Relaxed surfaces of LiTa3O8 (P21/c)

Miller indices refer to the conventional cell with roughly a = 7.4 Å, b = 5.0 Å, c = 15.2 Å, beta = 107.3°. A slab's termination, or an adsorbate's site, needn't be the most stable one. Unless it was free, the lattice is the bulk crystal's, which may come from another functional.

A (001) slab (4 Li, 32 O and 12 Ta atoms), relaxed in r2SCAN:
48
Lattice="5.0443 0 0 0 7.4633 0 0 0 30.6262" pbc="T T F"
O 1.857 6.989 7.43
O 4.653 0.941 8.725
Ta 1.242 7.385 8.98
O 2.082 1.769 9.406
O 0.251 5.716 9.461
Li 1.139 3.521 9.58
O 4.314 3.368 10.161
O 2.879 6.885 10.207
Ta 3.741 1.553 10.257
Ta 3.866 5.269 10.627
O 0.301 0.65 11.223
O 2.104 4.391 11.154
O 2.917 1.593 12.142
O 4.676 5.398 12.242
Ta 1.297 0.657 12.85
Ta 1.374 4.474 12.94
O 0.405 2.793 13.035
O 2.015 6.409 13.016
O 2.94 3.889 13.81
O 4.733 0.442 13.909
Ta 3.806 2.148 14.166
Li 3.849 6.089 14.224
O 2.161 1.329 14.587
O 0.572 4.997 14.753
O 4.472 2.466 15.873
O 2.883 6.135 16.039
Li 1.196 1.375 16.402
Ta 1.238 5.316 16.46
O 0.311 7.021 16.717
O 2.104 3.575 16.816
O 3.029 1.055 17.61
O 4.639 4.671 17.591
Ta 3.67 2.99 17.686
Ta 3.747 6.806 17.777
O 0.368 2.066 18.384
O 2.127 5.87 18.484
O 4.743 6.814 19.403
O 2.941 3.072 19.472
Ta 1.179 2.195 19.999
O 2.166 0.579 20.42
Ta 1.303 5.911 20.369
O 0.731 4.096 20.465
Li 3.905 3.942 21.046
O 4.793 1.747 21.166
O 2.962 5.694 21.22
Ta 3.802 0.078 21.646
O 0.391 6.522 21.901
O 3.188 0.475 23.196

A (21-2) slab (16 Li, 128 O and 48 Ta atoms), relaxed in r2SCAN:
192
Lattice="12.5492 0 0 1.745 14.7717 0 0 0 27.0999" pbc="T T F"
Li 3.42 5.132 7.166
O 3.064 3.335 7.338
O 5.51 4.97 7.323
O 1.515 5.712 7.658
O 9.402 1.118 7.872
O 4.035 11.642 8.031
O 2.05 13.324 7.952
O 7.081 2.72 8.177
O 9.717 8.199 8.172
O 11.168 5.501 8.291
O 5.128 9.07 8.26
O 11.723 12.647 8.283
Li 10.524 14.148 8.374
O 1.921 0.585 8.487
O 7.64 6.54 8.457
O 4.455 1.5 8.628
O 8.778 11.436 8.558
Ta 2.641 2.361 8.731
O 8.729 4.452 8.747
Ta 6.55 4.834 8.713
Ta 3.814 13.419 8.728
O 0.877 3.301 8.94
Ta 9.527 6.274 8.858
Li 6.217 7.745 8.852
O 2.453 8.503 8.863
Ta 3.76 9.961 8.915
O 8.383 14.376 8.855
Ta 9.026 2.444 8.987
Ta 13.029 5.217 8.987
O 1.459 10.797 8.959
O 5.817 13.381 8.962
Ta 9.734 9.833 9.053
Ta 13.267 12.626 9.134
Ta 6.152 1.411 9.314
Li 12.246 1.477 9.438
Ta 7.478 12.626 9.463
Ta 13.339 8.959 9.606
O 11.531 9.95 9.576
O 12.635 7.245 9.687
O 5.458 6.171 9.784
O 10.727 2.646 9.884
O 5.752 3.546 10.06
O 13.239 14.418 10.064
O 6.652 11.115 10.202
O 8.003 1.682 10.338
O 1.968 5.426 10.364
O 3.168 13.004 10.401
O 8.888 9.375 10.565
O 3.105 2.733 10.676
O 9.686 6.448 10.674
O 4.11 10.121 10.75
O 12.022 4.78 11.038
O 10.766 13.854 11.007
O 5.436 1.227 11.128
O 12.782 12.087 11.101
O 8.042 13.119 11.225
O 6.125 8.487 11.289
O 0.399 2.089 11.412
O 13.588 9.409 11.384
O 7.137 5.643 11.589
Li 11.811 6.718 11.636
Ta 5.449 6.775 11.614
Ta 11.325 3.224 11.664
Ta 5.092 3.033 11.81
O 3.592 7.302 11.793
O 2.577 0.14 11.921
Ta 5.807 10.403 11.867
Ta 12.571 14.326 11.855
O 9.468 3.927 11.951
O 10.233 11.288 12.045
O 4.37 4.888 12.051
Ta 2.513 5.656 12.069
O 11.049 8.881 12.148
Ta 12.076 10.573 12.053
Li 6.397 14.482 12.09
O 10.406 1.301 12.176
Ta 2.117 1.927 12.231
O 5.172 12.24 12.154
Li 8.405 1.889 12.293
Li 3.038 9.288 12.333
Ta 9.636 13.216 12.321
Ta 8.794 5.636 12.381
Ta 3.466 13.107 12.401
Ta 9.218 9.308 12.574
O 1.751 14.074 12.637
O 1.043 6.77 12.736
O 7.574 10.443 12.765
O 6.656 3.107 12.86
O 1.799 4.032 12.949
O 8.562 7.63 12.942
O 2.542 11.51 12.973
O 7.506 0.183 13.075
O 3.883 2.327 13.118
O 10.644 6.012 13.295
O 11.516 13.401 13.404
O 4.923 9.866 13.478
O 5.699 6.822 13.622
O 11.656 3.287 13.696
O 12.528 10.675 13.805
O 1.371 1.734 14.025
O 6.739 14.361 13.982
O 8.08 5.178 14.127
O 2.06 9.058 14.158
O 8.824 12.656 14.151
O 3.966 13.581 14.24
O 3.049 6.245 14.335
O 9.579 9.918 14.364
O 8.871 2.614 14.463
Ta 1.404 7.38 14.526
Ta 7.156 3.581 14.699
Ta 1.828 11.052 14.719
Li 0.472 0.028 14.806
Ta 0.986 3.472 14.779
Li 7.584 7.4 14.767
O 11.021 0.616 14.924
O 5.45 4.448 14.946
Ta 8.506 14.761 14.869
Li 4.225 2.206 15.01
Ta 11.095 6.115 15.046
O 12.123 7.807 14.952
Ta 8.109 11.032 15.031
O 6.253 11.8 15.049
O 12.939 5.4 15.055
O 13.704 12.761 15.149
O 6.301 1.776 15.179
Ta 10.601 2.362 15.245
Ta 4.816 6.285 15.233
O 7.03 9.386 15.307
Ta 5.53 13.655 15.29
Ta 11.847 13.464 15.435
Ta 5.173 9.912 15.486
Li 11.36 9.97 15.464
O 3.486 11.045 15.511
O 9.583 7.279 15.716
O 10.223 14.599 15.688
O 4.498 8.2 15.811
O 2.581 3.569 15.875
O 3.441 0.689 15.971
O 10.39 4.601 15.999
O 12.405 2.834 16.093
O 11.15 11.908 16.062
O 6.512 6.567 16.35
O 13.486 10.24 16.426
O 7.517 13.955 16.424
O 1.734 7.313 16.535
O 7.454 3.684 16.699
O 8.655 11.262 16.736
O 0.874 0.234 16.762
O 3.97 5.573 16.898
O 9.932 2.27 17.036
O 4.87 13.142 17.04
O 12.445 14.041 17.215
O 5.165 10.517 17.316
O 10.536 9.443 17.413
O 11.641 6.738 17.524
Ta 9.832 7.729 17.494
Ta 3.145 4.062 17.637
Li 9.18 0.439 17.661
Ta 2.725 0.506 17.786
Ta 9.904 4.062 17.966
Ta 0.888 6.855 18.047
O 4.806 3.307 18.138
O 9.163 5.891 18.141
Ta 10.143 11.471 18.113
Ta 14.145 14.244 18.113
O 2.24 2.312 18.245
Ta 6.862 6.727 18.185
O 8.169 8.185 18.237
Li 4.405 8.943 18.248
Ta 13.644 10.414 18.242
O 9.746 13.386 18.16
Ta 6.808 3.269 18.372
Ta 4.073 11.854 18.387
O 1.893 12.236 18.353
Ta 7.981 14.327 18.369
O 4.422 0.416 18.472
O 1.844 5.251 18.542
O 6.956 1.331 18.613
O 2.983 10.148 18.643
Li 12.648 2.54 18.725
O 11.448 4.041 18.817
O 5.495 7.618 18.84
O 12.004 11.187 18.809
O 13.454 8.489 18.928
O 3.541 13.968 18.923
O 8.572 3.364 19.148
O 6.587 5.046 19.069
O 12.025 0.799 19.228
O 9.107 10.975 19.442
O 5.113 11.718 19.777
O 7.558 13.353 19.762
Li 7.202 11.556 19.934

A (101) slab (8 Li, 64 O and 24 Ta atoms), relaxed in r2SCAN:
96
Lattice="5.0443 0 0 0 18.8801 0 0 0 25.2894" pbc="T T F"
O 3.228 0.402 6.688
O 4.15 4.375 6.875
O 0.507 12.984 7.528
O 2.252 15.213 7.487
O 0.54 17.649 7.526
O 1.721 6.019 7.589
O 2.383 10.566 7.65
O 4.845 8.403 7.779
Li 3.894 14.176 7.92
Ta 4.119 18.725 8.05
Ta 3.194 4.905 8.205
Ta 3.536 9.544 8.648
Ta 1.412 16.275 8.597
Ta 1.358 12.021 8.7
Ta 0.828 7.14 8.813
O 2.944 17.562 9.031
O 4.573 1.385 9.111
Li 1.19 2.334 9.202
O 2.769 3.38 9.22
O 4.377 6.014 9.216
O 2.518 8.091 9.193
O 4.912 10.755 9.213
O 3.045 12.813 9.216
O 4.76 15.486 9.174
O 1.773 5.898 10.32
O 2.205 15.49 10.32
O 0.264 8.299 10.432
O 2.521 10.497 10.352
O 0.554 12.833 10.391
O 0.324 17.702 10.418
O 2.115 1.185 10.534
O 0.259 3.483 10.564
Ta 3.752 2.253 10.687
Ta 3.829 16.354 10.688
Ta 3.947 12.024 10.785
Li 3.607 6.97 10.969
Ta 1.226 4.726 11.643
Ta 1.27 9.344 11.655
Li 1.319 14.24 11.659
Ta 1.272 18.763 11.691
O 2.867 17.715 11.794
O 4.64 1.085 11.852
O 4.768 10.608 11.946
O 2.862 3.562 12.001
O 3.102 13.089 12.024
O 4.562 15.281 12.036
O 4.651 5.676 12.138
O 2.86 8.422 12.121
O 2.185 5.717 13.169
O 0.393 8.464 13.151
O 1.942 1.05 13.266
O 0.276 3.532 13.343
O 2.182 10.577 13.288
O 0.482 17.738 13.253
O 0.404 13.054 13.437
O 2.178 15.304 13.495
Ta 3.774 4.795 13.635
Ta 3.818 9.414 13.646
Ta 3.773 14.256 13.598
Li 3.725 18.779 13.63
Li 1.437 7.169 14.321
Ta 1.098 2.115 14.504
Ta 1.292 11.886 14.603
Ta 1.216 16.665 14.601
O 4.786 10.656 14.725
O 2.93 12.955 14.756
O 4.49 1.306 14.899
O 2.524 3.643 14.937
O 4.78 5.84 14.858
O 4.72 15.318 14.872
O 3.272 8.241 14.97
O 2.839 17.53 14.969
O 1.999 1.326 16.074
O 0.132 3.384 16.077
O 2.526 6.049 16.097
O 0.667 8.125 16.073
O 2.275 10.759 16.069
Li 3.855 11.805 16.088
O 0.284 17.534 16.115
O 0.471 12.754 16.179
O 2.1 15.458 16.259
Ta 4.217 7 16.476
Ta 3.686 2.119 16.59
Ta 1.509 4.595 16.642
Ta 3.632 16.745 16.692
Ta 1.85 9.235 17.085
Ta 0.926 14.295 17.239
Li 1.151 18.844 17.37
O 0.199 5.736 17.51
O 2.661 3.573 17.639
O 3.324 8.121 17.7
O 4.537 1.155 17.761
O 4.505 15.371 17.764
O 2.793 17.807 17.802
O 0.894 9.764 18.415
O 1.817 13.737 18.601

A (102) slab (12 Li, 96 O and 36 Ta atoms), relaxed in r2SCAN:
144
Lattice="5.0443 0 0 0 24.314 0 0 0 27.9389" pbc="T T F"
O 0.115 0.859 6.997
O 2.414 13.016 6.997
Li 3.481 0.031 7.157
Li 4.093 12.188 7.157
O 3.141 6.023 7.331
O 4.433 18.18 7.331
O 0.612 10.965 7.728
O 1.917 23.122 7.728
O 2.257 8.483 8.156
O 0.272 20.64 8.156
Ta 1.007 0.481 8.461
O 2.72 1.389 8.494
Ta 1.522 12.638 8.461
O 4.854 13.546 8.494
Ta 3.578 7.038 8.649
Ta 3.995 19.195 8.649
O 0.344 6.275 8.862
O 2.185 18.432 8.862
Ta 1.204 9.703 9.025
Ta 1.325 21.86 9.025
O 2.713 11.089 9.244
O 4.861 23.246 9.244
O 2.112 3.827 9.367
O 0.418 15.984 9.367
O 4.573 8.914 9.488
O 3 21.071 9.488
O 0.135 1.577 9.776
O 2.394 13.734 9.776
Ta 3.502 2.585 9.897
Ta 4.071 14.742 9.897
Ta 1.112 5.207 10.18
O 2.783 6.331 10.191
Ta 1.417 17.364 10.18
O 4.79 18.488 10.191
O 0.321 11.296 10.329
O 2.209 23.453 10.329
O 4.585 4.088 10.458
O 2.988 16.245 10.458
O 2.052 9.218 10.904
Ta 3.789 10.472 10.885
O 0.477 21.375 10.904
Ta 3.785 22.629 10.885
O 2.887 1.857 11.453
O 0.448 6.679 11.526
O 4.686 14.014 11.453
O 2.081 18.836 11.526
Li 1.198 0.7 11.56
Li 1.331 12.857 11.56
O 3.105 11.873 11.915
O 4.468 24.03 11.915
O 1.896 4.542 12.044
O 0.634 16.699 12.044
Li 3.656 5.79 12.109
Li 3.918 17.947 12.109
O 4.618 9.391 12.303
O 2.956 21.548 12.303
Ta 1.207 8.12 12.371
Ta 1.322 20.277 12.371
O 0.332 2.174 12.829
O 2.198 14.331 12.829
O 2.855 7.421 13.005
O 4.719 19.578 13.005
Ta 3.796 1.133 13.216
Ta 3.778 13.29 13.216
O 2.097 0.032 13.273
O 0.432 12.189 13.273
Ta 1.282 3.722 13.56
Ta 1.247 15.879 13.56
O 2.14 9.771 13.748
O 0.389 21.928 13.748
O 4.686 4.669 13.774
O 2.887 16.826 13.774
O 2.912 2.601 14.135
O 0.365 7.703 14.109
O 4.662 14.758 14.135
O 2.164 19.86 14.109
Ta 3.77 8.65 14.323
Ta 3.804 20.807 14.323
O 4.619 0.183 14.61
O 2.954 12.34 14.61
Ta 1.256 11.239 14.667
Ta 1.273 23.396 14.667
O 2.196 4.951 14.878
O 0.333 17.108 14.878
O 4.72 10.198 15.054
O 2.854 22.355 15.054
Ta 3.844 4.252 15.512
Ta 3.729 16.409 15.512
O 0.433 2.981 15.579
O 2.096 15.138 15.579
Li 1.396 6.582 15.774
O 3.156 7.83 15.839
Li 1.134 18.739 15.774
O 4.418 19.987 15.839
O 1.946 0.499 15.968
O 0.583 12.656 15.968
Li 3.853 11.672 16.322
Li 3.72 23.829 16.322
O 4.603 5.693 16.357
O 2.164 10.515 16.429
O 2.97 17.85 16.357
O 0.365 22.672 16.429
Ta 1.263 1.9 16.997
O 3 3.154 16.979
Ta 1.267 14.057 16.997
O 4.574 15.311 16.979
O 0.466 8.284 17.424
O 2.063 20.441 17.424
O 4.731 1.077 17.554
O 2.843 13.233 17.554
O 2.268 6.041 17.691
Ta 3.939 7.165 17.703
O 0.261 18.198 17.691
Ta 3.634 19.322 17.703
Ta 1.549 9.787 17.986
Ta 0.98 21.944 17.986
O 4.916 10.795 18.107
O 2.657 22.952 18.107
O 0.478 3.458 18.395
O 2.051 15.615 18.395
O 2.94 8.545 18.516
O 4.634 20.702 18.516
O 2.338 1.283 18.638
O 0.191 13.44 18.638
Ta 3.848 2.669 18.857
Ta 3.726 14.826 18.857
O 4.707 6.097 19.021
O 2.866 18.254 19.021
Ta 1.473 5.334 19.234
Ta 1.056 17.491 19.234
O 2.331 10.983 19.388
Ta 4.044 11.891 19.422
O 0.198 23.14 19.388
Ta 3.529 24.048 19.422
O 2.794 3.889 19.727
O 4.779 16.046 19.727
O 4.439 1.407 20.155
O 3.134 13.564 20.155
O 1.911 6.349 20.552
O 0.619 18.506 20.552
Li 0.958 0.184 20.726
Li 1.571 12.341 20.726
O 4.937 11.513 20.886
O 2.637 23.67 20.886
